Relaxed surfaces of Ba4Mn2TaSbFO11 (Cmc21)

Miller indices refer to the conventional cell with roughly a = 5.8 Å, b = 10.1 Å, c = 19.2 Å. A slab's termination, or an adsorbate's site, needn't be the most stable one. Unless it was free, the lattice is the bulk crystal's, which may come from another functional.

A (010) slab (16 Ba, 4 F, 8 Mn, 44 O, 4 Sb and 4 Ta atoms), relaxed in r2SCAN with the first 32 atoms held:
80
Lattice="5.765 0 0 0 19.315 0 0 0 27.2819" pbc="T T F"
O 1.305 4.847 11.666
O 4.46 4.847 11.666
O 1.444 12.05 11.978
O 4.321 12.05 11.978
O 1.43 16.903 12.075
O 4.335 16.903 12.075
O 0 2.501 12.645
O 0 7.25 12.55
Ba 2.883 7.271 12.662
O 0 14.456 12.745
Ba 2.883 2.341 12.766
Mn 2.883 10.822 12.893
Ba 2.883 14.545 12.927
Mn 2.883 18.153 13.039
O 1.482 9.711 13.577
O 4.283 9.711 13.577
O 1.4 0.054 13.705
O 4.365 0.054 13.705
Mn 0 8.496 14.243
Mn 0 1.165 14.389
Ba 0 4.887 14.355
O 2.883 4.798 14.537
Ba 0 11.999 14.516
O 2.883 12.158 14.637
Ba 0 16.928 14.62
O 2.883 16.908 14.732
O 1.452 7.246 15.207
O 4.313 7.246 15.207
O 1.438 2.392 15.304
O 4.327 2.392 15.304
O 1.577 14.505 15.616
O 4.188 14.505 15.616
Mn 0 18.512 8.294
O 1.599 19.247 8.851
O 4.166 19.247 8.851
Mn 2.883 1.145 9.437
O 0 4.74 9.424
Ba 2.883 5.208 9.426
O 0 12 9.557
Ba 2.883 12.319 9.611
O 0 16.934 9.569
Ba 2.883 16.984 9.691
O 1.5 2.325 10.226
O 4.265 2.325 10.226
O 1.452 7.254 10.184
O 4.313 7.254 10.184
O 1.336 14.476 10.475
O 4.429 14.476 10.475
F 2.883 10.045 10.704
Ta 0 3.341 10.874
Sb 0 6.221 10.877
Ba 0 9.485 10.937
Ta 0 12.97 11.152
Sb 0 15.834 11.225
F 2.883 0.01 11.274
Ba 0 19.281 11.371
Ba 2.883 9.624 15.911
F 0 9.668 16.008
Ta 2.883 3.313 16.13
Sb 2.883 6.176 16.056
Ba 2.883 19.142 16.345
Ta 2.883 12.998 16.408
Sb 2.883 15.879 16.405
F 0 0.387 16.578
O 1.546 4.818 16.807
O 4.219 4.818 16.807
O 1.383 11.982 17.055
O 4.382 11.982 17.055
O 1.431 16.911 17.098
O 4.334 16.911 17.098
Ba 0 7.327 17.591
O 2.883 2.343 17.725
Ba 0 2.661 17.67
O 2.883 7.277 17.713
Mn 0 10.803 17.845
O 2.883 14.397 17.858
Ba 0 14.866 17.856
O 1.283 9.59 18.431
O 4.482 9.59 18.431
Mn 2.883 8.855 18.988

A (011) slab (32 Ba, 8 F, 16 Mn, 88 O, 8 Sb and 8 Ta atoms, net moment 1.3 μB), relaxed in r2SCAN with the first 89 atoms held:
160
Lattice="5.765 0 0 0 21.8796 0 0 0 34.1699" pbc="T T F"
O 1.444 11.063 12.396
O 4.321 11.063 12.396
Ba 0 16.611 12.437
O 2.883 16.646 12.545
F 2.883 8.496 12.611
Ba 0 8.408 12.659
F 0 19.539 12.804
O 2.883 0.533 12.934
Ba 2.883 19.45 12.851
O 1.43 5.925 12.966
O 4.335 5.925 12.966
Ba 0 0.449 13.116
Ba 2.883 3.443 13.323
O 0 3.45 13.525
Mn 2.883 10.41 13.781
Sb 0 5.397 14.187
O 1.577 14.94 14.454
O 4.188 14.94 14.454
Sb 2.883 16.501 14.495
Ba 0 12.21 14.661
O 2.883 12.408 14.692
O 1.452 17.808 14.739
O 4.313 17.808 14.739
O 1.482 9.75 14.906
O 4.283 9.75 14.906
Mn 0 19.364 15.003
O 1.482 20.75 15.019
O 4.283 20.75 15.019
Mn 2.883 0.173 15.101
O 0 7.095 15.156
Ba 2.883 7.166 15.245
O 1.444 1.686 15.332
O 4.321 1.686 15.332
O 1.305 4.559 15.504
O 4.46 4.559 15.504
Ta 0 2.908 15.581
Ta 2.883 13.954 15.78
Mn 0 8.99 16.065
O 2.883 15.962 16.48
Ba 0 16.126 16.598
O 1.438 13.478 16.933
O 4.327 13.478 16.933
Ba 2.883 19.025 16.974
F 0 10.911 17.148
O 0 19.06 17.082
Ba 2.883 10.822 17.196
F 2.883 0.074 17.341
Ba 0 21.864 17.388
O 0 2.947 17.471
O 1.452 8.339 17.503
O 4.313 8.339 17.503
Ba 2.883 2.863 17.653
Ba 0 5.857 17.859
O 2.883 5.864 18.062
Mn 0 12.824 18.317
Sb 2.883 7.811 18.724
O 1.305 17.354 18.991
O 4.46 17.354 18.991
Sb 0 18.915 19.032
Ba 2.883 14.625 19.197
O 0 14.823 19.229
O 1.43 20.222 19.276
O 4.335 20.222 19.276
O 1.4 12.164 19.443
O 4.365 12.164 19.443
Mn 2.883 21.779 19.54
O 1.4 1.285 19.556
O 4.365 1.285 19.556
Mn 0 2.587 19.638
O 2.883 9.51 19.693
Ba 0 9.58 19.782
O 1.438 4.1 19.869
O 4.327 4.1 19.869
O 1.577 6.973 20.041
O 4.188 6.973 20.041
Ta 2.883 5.323 20.118
Ta 0 16.369 20.317
Mn 2.883 11.404 20.602
O 0 18.376 21.017
Ba 2.883 18.54 21.135
O 1.444 15.892 21.47
O 4.321 15.892 21.47
Ba 0 21.44 21.511
O 2.883 21.474 21.619
Ba 0 13.237 21.733
F 2.883 13.325 21.685
Ba 2.883 2.399 21.925
F 0 2.488 21.878
O 2.883 5.362 22.008
O 0 14.445 8.021
F 2.883 17.027 8.093
Ba 2.883 14.164 8.263
Ba 0 17.198 8.515
O 1.332 3.365 8.55
O 4.433 3.365 8.55
O 0 19.87 8.681
Ba 0 1.148 8.816
Ba 2.883 19.926 8.813
O 2.883 0.813 8.997
Sb 2.883 3.002 9.528
Mn 0 7.923 9.478
O 1.337 12.556 9.918
O 4.428 12.556 9.918
Sb 0 14.09 9.922
O 0 9.951 10.163
O 1.449 15.401 10.233
O 4.316 15.401 10.233
Ba 2.883 9.705 10.251
O 1.511 7.439 10.402
O 4.254 7.439 10.402
Mn 2.883 16.943 10.509
O 1.385 18.319 10.513
O 4.38 18.319 10.513
Mn 0 19.697 10.531
Ba 0 4.532 10.568
O 2.883 4.526 10.775
O 1.44 21.045 10.87
O 4.325 21.045 10.87
Ta 2.883 0.529 11.036
O 1.569 2.029 10.97
O 4.196 2.029 10.97
Ta 0 11.534 11.206
Mn 2.883 6.446 11.479
O 0 13.542 11.913
Ba 2.883 13.692 12.131
O 1.413 10.799 22.129
O 4.352 10.799 22.129
Ba 0 5.165 22.2
Ba 2.883 8.161 22.444
O 0 8.17 22.585
Mn 2.883 15.357 22.857
Sb 0 10.321 23.401
O 1.549 19.828 23.506
O 4.217 19.828 23.506
O 2.883 17.313 23.633
Sb 2.883 21.397 23.595
Ba 0 17.376 23.675
O 1.359 0.742 23.809
O 4.406 0.742 23.809
O 1.395 3.632 23.899
O 4.37 3.632 23.899
Mn 0 2.36 23.977
O 1.562 14.663 24.083
O 4.203 14.663 24.083
Mn 2.883 4.904 24.172
Ba 2.883 11.843 24.199
O 0 12.08 24.278
O 1.434 6.543 24.399
O 4.331 6.543 24.399
Ta 0 7.696 24.426
O 1.304 9.408 24.561
O 4.461 9.408 24.561
Ta 2.883 18.809 24.911
Mn 0 13.944 24.973
Ba 0 20.828 25.489
O 2.883 20.754 25.539
O 1.465 18.096 25.866
O 4.3 18.096 25.866
Ba 2.883 15.837 26.182
F 0 14.92 26.67

A (011) slab (32 Ba, 8 F, 16 Mn, 88 O, 8 Sb and 8 Ta atoms, net moment 1.2 μB), relaxed in r2SCAN with the first 89 atoms held:
160
Lattice="5.765 0 0 0 21.8796 0 0 0 34.1699" pbc="T T F"
O 1.444 11.063 12.396
O 4.321 11.063 12.396
Ba 0 16.611 12.437
O 2.883 16.646 12.545
F 2.883 8.496 12.611
Ba 0 8.408 12.659
F 0 19.539 12.804
O 2.883 0.533 12.934
Ba 2.883 19.45 12.851
O 1.43 5.925 12.966
O 4.335 5.925 12.966
Ba 0 0.449 13.116
Ba 2.883 3.443 13.323
O 0 3.45 13.525
Mn 2.883 10.41 13.781
Sb 0 5.397 14.187
O 1.577 14.94 14.454
O 4.188 14.94 14.454
Sb 2.883 16.501 14.495
Ba 0 12.21 14.661
O 2.883 12.408 14.692
O 1.452 17.808 14.739
O 4.313 17.808 14.739
O 1.482 9.75 14.906
O 4.283 9.75 14.906
Mn 0 19.364 15.003
O 1.482 20.75 15.019
O 4.283 20.75 15.019
Mn 2.883 0.173 15.101
O 0 7.095 15.156
Ba 2.883 7.166 15.245
O 1.444 1.686 15.332
O 4.321 1.686 15.332
O 1.305 4.559 15.504
O 4.46 4.559 15.504
Ta 0 2.908 15.581
Ta 2.883 13.954 15.78
Mn 0 8.99 16.065
O 2.883 15.962 16.48
Ba 0 16.126 16.598
O 1.438 13.478 16.933
O 4.327 13.478 16.933
Ba 2.883 19.025 16.974
F 0 10.911 17.148
O 0 19.06 17.082
Ba 2.883 10.822 17.196
F 2.883 0.074 17.341
Ba 0 21.864 17.388
O 0 2.947 17.471
O 1.452 8.339 17.503
O 4.313 8.339 17.503
Ba 2.883 2.863 17.653
Ba 0 5.857 17.859
O 2.883 5.864 18.062
Mn 0 12.824 18.317
Sb 2.883 7.811 18.724
O 1.305 17.354 18.991
O 4.46 17.354 18.991
Sb 0 18.915 19.032
Ba 2.883 14.625 19.197
O 0 14.823 19.229
O 1.43 20.222 19.276
O 4.335 20.222 19.276
O 1.4 12.164 19.443
O 4.365 12.164 19.443
Mn 2.883 21.779 19.54
O 1.4 1.285 19.556
O 4.365 1.285 19.556
Mn 0 2.587 19.638
O 2.883 9.51 19.693
Ba 0 9.58 19.782
O 1.438 4.1 19.869
O 4.327 4.1 19.869
O 1.577 6.973 20.041
O 4.188 6.973 20.041
Ta 2.883 5.323 20.118
Ta 0 16.369 20.317
Mn 2.883 11.404 20.602
O 0 18.376 21.017
Ba 2.883 18.54 21.135
O 1.444 15.892 21.47
O 4.321 15.892 21.47
Ba 0 21.44 21.511
O 2.883 21.474 21.619
Ba 0 13.237 21.733
F 2.883 13.325 21.685
Ba 2.883 2.399 21.925
F 0 2.488 21.878
O 2.883 5.362 22.008
O 0 14.444 8.02
F 2.883 17.023 8.09
Ba 2.883 14.165 8.262
Ba 0 17.197 8.516
O 1.332 3.367 8.551
O 4.433 3.367 8.551
O 0 19.871 8.68
Ba 0 1.149 8.816
Ba 2.883 19.925 8.815
O 2.883 0.817 8.997
Sb 2.883 3.002 9.529
Mn 0 7.918 9.483
O 1.337 12.552 9.917
O 4.428 12.552 9.917
Sb 0 14.088 9.921
O 0 9.947 10.165
O 1.449 15.398 10.233
O 4.316 15.398 10.233
Ba 2.883 9.711 10.256
O 1.51 7.433 10.407
O 4.255 7.433 10.407
Mn 2.883 16.941 10.509
O 1.387 18.316 10.512
O 4.378 18.316 10.512
Mn 0 19.697 10.53
Ba 0 4.524 10.574
O 2.883 4.529 10.775
O 1.441 21.048 10.87
O 4.324 21.048 10.87
Ta 2.883 0.53 11.036
O 1.57 2.033 10.971
O 4.195 2.033 10.971
Ta 0 11.534 11.207
Mn 2.883 6.447 11.482
O 0 13.539 11.912
Ba 2.883 13.693 12.132
O 1.409 10.788 22.137
O 4.356 10.788 22.137
Ba 0 5.167 22.17
Ba 2.883 8.165 22.437
O 0 8.11 22.57
Mn 2.883 15.354 22.861
Sb 0 10.309 23.416
O 1.549 19.807 23.507
O 4.216 19.807 23.507
O 2.883 17.293 23.639
Sb 2.883 21.382 23.596
Ba 0 17.382 23.675
O 1.372 0.729 23.813
O 4.393 0.729 23.813
O 1.471 3.702 23.89
O 4.294 3.702 23.89
Mn 0 2.379 23.993
O 1.566 14.617 24.083
O 4.199 14.617 24.083
Mn 2.883 4.927 24.157
Ba 2.883 11.904 24.178
O 0 12.055 24.3
O 1.443 6.498 24.391
O 4.322 6.498 24.391
Ta 0 7.658 24.405
O 1.299 9.357 24.549
O 4.466 9.357 24.549
Ta 2.883 18.796 24.921
Mn 0 13.931 24.985
O 2.883 20.729 25.548
Ba 0 20.842 25.477
O 1.466 18.069 25.87
O 4.299 18.069 25.87
Ba 2.883 15.825 26.186
F 0 14.898 26.686

A (001) slab (16 Ba, 4 F, 8 Mn, 44 O, 4 Sb and 4 Ta atoms, net moment 0.3 μB), relaxed in r2SCAN with the first 42 atoms held:
80
Lattice="5.765 0 0 0 10.2786 0 0 0 35.115" pbc="T T F"
Sb 2.883 4.965 12.516
Sb 0 10.104 12.516
Ba 0 3.284 13.835
Ba 2.883 8.423 13.835
O 1.305 0.595 13.875
O 4.46 0.595 13.875
O 2.883 3.466 13.924
O 1.577 5.734 13.875
O 4.188 5.734 13.875
O 0 8.605 13.924
Ta 2.883 5.026 15.368
Ta 0 10.166 15.368
O 0 1.574 16.221
O 2.883 6.713 16.221
O 1.438 4.232 16.33
O 4.327 4.232 16.33
O 1.444 9.372 16.33
O 4.321 9.372 16.33
Ba 2.883 1.695 16.381
Ba 0 6.834 16.381
Mn 0 3.317 17.557
Mn 2.883 8.457 17.557
F 2.883 0.109 18.697
O 1.4 2.634 18.669
O 4.365 2.634 18.669
F 0 5.249 18.697
O 1.482 7.773 18.669
O 4.283 7.773 18.669
Ba 0 0.109 18.798
Ba 2.883 5.248 18.798
Mn 2.883 1.968 19.884
Mn 0 7.107 19.884
O 1.43 1.004 21.134
O 4.335 1.004 21.134
Ba 0 3.549 21.109
O 2.883 3.661 21.129
O 1.452 6.143 21.134
O 4.313 6.143 21.134
Ba 2.883 8.688 21.109
O 0 8.8 21.129
Sb 0 0.174 22.174
Sb 2.883 5.314 22.174
F 2.883 0.017 7.398
Mn 2.883 1.703 8.251
Ba 0 9.635 8.892
Ba 2.883 5.423 9.049
F 0 4.883 9.148
O 1.463 2.222 9.207
O 4.302 2.222 9.207
O 1.558 7.683 9.324
O 4.207 7.683 9.324
Mn 0 3.098 10.219
Mn 2.883 8.361 10.349
Ba 0 6.636 11.34
O 1.457 4.136 11.474
O 4.308 4.136 11.474
O 2.883 6.644 11.55
O 1.466 9.343 11.467
O 4.299 9.343 11.467
O 0 1.54 11.594
Ba 2.883 1.64 11.65
Ba 0 7.015 23.368
O 0 1.686 23.53
O 2.883 6.854 23.527
O 1.305 9.652 23.517
O 4.46 9.652 23.517
Ba 2.883 1.885 23.56
O 1.571 4.578 23.57
O 4.194 4.578 23.57
Ta 0 0.176 25.089
Ta 2.883 5.279 25.09
Ba 2.883 8.841 25.497
Ba 0 3.423 25.679
O 1.431 1.027 25.833
O 4.334 1.027 25.833
O 2.883 3.656 25.891
O 1.452 6.167 25.987
O 4.313 6.167 25.987
O 0 8.755 26
Mn 0 7.044 26.87
